Relaxed structures from a DFT study of these cases:
- pseudomorphic Ta on Rh(100)
- Ta (Im-3m)

They can include metastable forms and reference structures, such as a clean host or a free molecule. Learned potentials proposed many of the starting structures, and made any amorphous part.

Whole layers (Rh9Ta), relaxed in r2SCAN+rVV10 with the first 2 atoms held:
10
Lattice="2.6787 0 0 0 2.6787 0 0 0 37.2" pbc="T T F"
Rh 0 0 2
Rh 1.339 1.339 3.894
Rh 0 0 5.781
Rh 1.339 1.339 7.688
Rh 0 0 9.575
Rh 1.339 1.339 11.474
Rh 0 0 13.374
Rh 1.339 1.339 15.245
Rh 0 0 17.183
Ta 1.339 1.339 19.178

Whole layers (Rh9Ta), relaxed in PBEsol with the first 2 atoms held:
10
Lattice="2.673 0 0 0 2.673 0 0 0 37.1215" pbc="T T F"
Rh 0 0 1.996
Rh 1.337 1.337 3.886
Rh 0 0 5.767
Rh 1.337 1.337 7.669
Rh 0 0 9.553
Rh 1.337 1.337 11.447
Rh 0 0 13.343
Rh 1.337 1.337 15.209
Rh 0 0 17.139
Ta 1.337 1.337 19.129

Whole layers (Rh9Ta), relaxed in rev-vdW-DF2 with the first 2 atoms held:
10
Lattice="2.6953 0 0 0 2.6953 0 0 0 37.4306" pbc="T T F"
Rh 0 0 2.012
Rh 1.348 1.348 3.918
Rh 0 0 5.815
Rh 1.348 1.348 7.732
Rh 0 0 9.632
Rh 1.348 1.348 11.542
Rh 0 0 13.453
Rh 1.348 1.348 15.334
Rh 0 0 17.285
Ta 1.348 1.348 19.284

Whole layers (Rh9Ta), relaxed in RPBE with the first 2 atoms held:
10
Lattice="2.725 0 0 0 2.725 0 0 0 37.8443" pbc="T T F"
Rh 0 0 2.035
Rh 1.363 1.363 3.961
Rh 0 0 5.878
Rh 1.363 1.363 7.817
Rh 0 0 9.738
Rh 1.363 1.363 11.669
Rh 0 0 13.603
Rh 1.363 1.363 15.502
Rh 0 0 17.483
Ta 1.363 1.363 19.487

Whole layers (Rh9Ta2), relaxed in r2SCAN+rVV10 with the first 2 atoms held:
11
Lattice="2.6787 0 0 0 2.6787 0 0 0 37.2" pbc="T T F"
Rh 0 0 2
Rh 1.339 1.339 3.894
Rh 0 0 5.781
Rh 1.339 1.339 7.687
Rh 2.678 2.678 9.575
Rh 1.339 1.339 11.47
Rh 2.678 2.678 13.375
Rh 1.339 1.339 15.25
Rh 2.678 2.678 17.177
Ta 1.338 1.338 19.235
Ta 2.678 2.678 21.524

Whole layers (Rh9Ta2), relaxed in PBEsol with the first 2 atoms held:
11
Lattice="2.673 0 0 0 2.673 0 0 0 37.1215" pbc="T T F"
Rh 0 0 1.996
Rh 1.337 1.337 3.886
Rh 0 0 5.767
Rh 1.337 1.337 7.667
Rh 0 0 9.551
Rh 1.337 1.337 11.441
Rh 0 0 13.341
Rh 1.337 1.337 15.21
Rh 0 0 17.132
Ta 1.337 1.337 19.182
Ta 0 0 21.46

Whole layers (Rh9Ta2), relaxed in rev-vdW-DF2 with the first 2 atoms held:
11
Lattice="2.6953 0 0 0 2.6953 0 0 0 37.4306" pbc="T T F"
Rh 0 0 2.012
Rh 1.348 1.348 3.918
Rh 0 0 5.815
Rh 1.348 1.348 7.731
Rh 0 0 9.631
Rh 1.348 1.348 11.537
Rh 0 0 13.453
Rh 1.348 1.348 15.338
Rh 0 0 17.281
Ta 1.348 1.348 19.337
Ta 0 0 21.624

Whole layers (Rh9Ta2), relaxed in RPBE with the first 2 atoms held:
11
Lattice="2.725 0 0 0 2.725 0 0 0 37.8443" pbc="T T F"
Rh 0 0 2.035
Rh 1.363 1.363 3.961
Rh 0 0 5.877
Rh 1.363 1.363 7.814
Rh 0.001 0.001 9.734
Rh 1.364 1.364 11.661
Rh 0.002 0.002 13.597
Rh 1.364 1.364 15.502
Rh 0.002 0.002 17.469
Ta 1.364 1.364 19.544
Ta 0.001 0.001 21.847

Whole layers (Rh9Ta3), relaxed in r2SCAN+rVV10 with the first 2 atoms held:
12
Lattice="2.6787 0 0 0 2.6787 0 0 0 37.2" pbc="T T F"
Rh 0 0 2
Rh 1.339 1.339 3.894
Rh 0 0 5.781
Rh 1.339 1.339 7.689
Rh 0 0 9.578
Rh 1.339 1.339 11.474
Rh 0 0 13.377
Rh 1.339 1.339 15.253
Rh 2.678 2.678 17.177
Ta 1.339 1.339 19.227
Ta 2.678 2.678 21.639
Ta 1.339 1.339 24.001

Whole layers (Rh9Ta3), relaxed in PBEsol with the first 2 atoms held:
12
Lattice="2.673 0 0 0 2.673 0 0 0 37.1215" pbc="T T F"
Rh 0 0 1.996
Rh 1.337 1.337 3.886
Rh 0 0 5.767
Rh 1.337 1.337 7.668
Rh 0 0 9.553
Rh 1.337 1.337 11.443
Rh 0 0 13.341
Rh 1.336 1.336 15.212
Rh 0 0 17.128
Ta 1.336 1.336 19.175
Ta 0 0 21.575
Ta 1.336 1.336 23.917

Whole layers (Rh9Ta3), relaxed in rev-vdW-DF2 with the first 2 atoms held:
12
Lattice="2.6953 0 0 0 2.6953 0 0 0 37.4306" pbc="T T F"
Rh 0 0 2.012
Rh 1.348 1.348 3.918
Rh 0 0 5.815
Rh 1.348 1.348 7.732
Rh 0 0 9.632
Rh 1.348 1.348 11.538
Rh 0 0 13.45
Rh 1.348 1.348 15.337
Rh 0 0 17.274
Ta 1.347 1.347 19.327
Ta 0 0 21.736
Ta 1.348 1.348 24.091

Whole layers (Rh9Ta3), relaxed in RPBE with the first 2 atoms held:
12
Lattice="2.725 0 0 0 2.725 0 0 0 37.8443" pbc="T T F"
Rh 0 0 2.035
Rh 1.363 1.363 3.961
Rh 0 0 5.877
Rh 1.363 1.363 7.816
Rh 0 0 9.736
Rh 1.362 1.362 11.663
Rh 0 0 13.598
Rh 1.362 1.362 15.504
Rh 2.725 2.725 17.465
Ta 1.362 1.362 19.535
Ta 2.725 2.725 21.967
Ta 1.362 1.362 24.342

Whole layers (Rh9Ta), relaxed in r2SCAN+rVV10 with the first 2 atoms held:
10
Lattice="2.6787 0 0 0 2.6787 0 0 0 37.2" pbc="T T F"
Rh 0 0 2
Rh 1.339 1.339 3.894
Rh 0 0 5.778
Rh 1.339 1.339 7.682
Rh 0 0 9.577
Rh 1.339 1.339 11.472
Rh 0 0 13.349
Rh 1.339 1.339 15.3
Ta 0 0 17.295
Rh 1.339 1.339 19.207

Whole layers (Rh9Ta), relaxed in PBEsol with the first 2 atoms held:
10
Lattice="2.673 0 0 0 2.673 0 0 0 37.1215" pbc="T T F"
Rh 0 0 1.996
Rh 1.337 1.337 3.886
Rh 0 0 5.765
Rh 1.337 1.337 7.664
Rh 0 0 9.556
Rh 1.337 1.337 11.447
Rh 0 0 13.32
Rh 1.337 1.337 15.26
Ta 0 0 17.259
Rh 1.337 1.337 19.166

Whole layers (Rh9Ta), relaxed in rev-vdW-DF2 with the first 2 atoms held:
10
Lattice="2.6953 0 0 0 2.6953 0 0 0 37.4306" pbc="T T F"
Rh 0 0 2.012
Rh 1.348 1.348 3.918
Rh 0 0 5.813
Rh 1.348 1.348 7.728
Rh 0 0 9.636
Rh 1.348 1.348 11.543
Rh 0 0 13.432
Rh 1.348 1.348 15.395
Ta 0 0 17.397
Rh 1.348 1.348 19.315

Whole layers (Rh9Ta), relaxed in RPBE with the first 2 atoms held:
10
Lattice="2.725 0 0 0 2.725 0 0 0 37.8443" pbc="T T F"
Rh 0 0 2.035
Rh 1.363 1.363 3.961
Rh 0 0 5.875
Rh 1.363 1.363 7.813
Rh 0 0 9.741
Rh 1.363 1.363 11.669
Rh 0 0 13.578
Rh 1.363 1.363 15.569
Ta 0 0 17.582
Rh 1.363 1.363 19.509
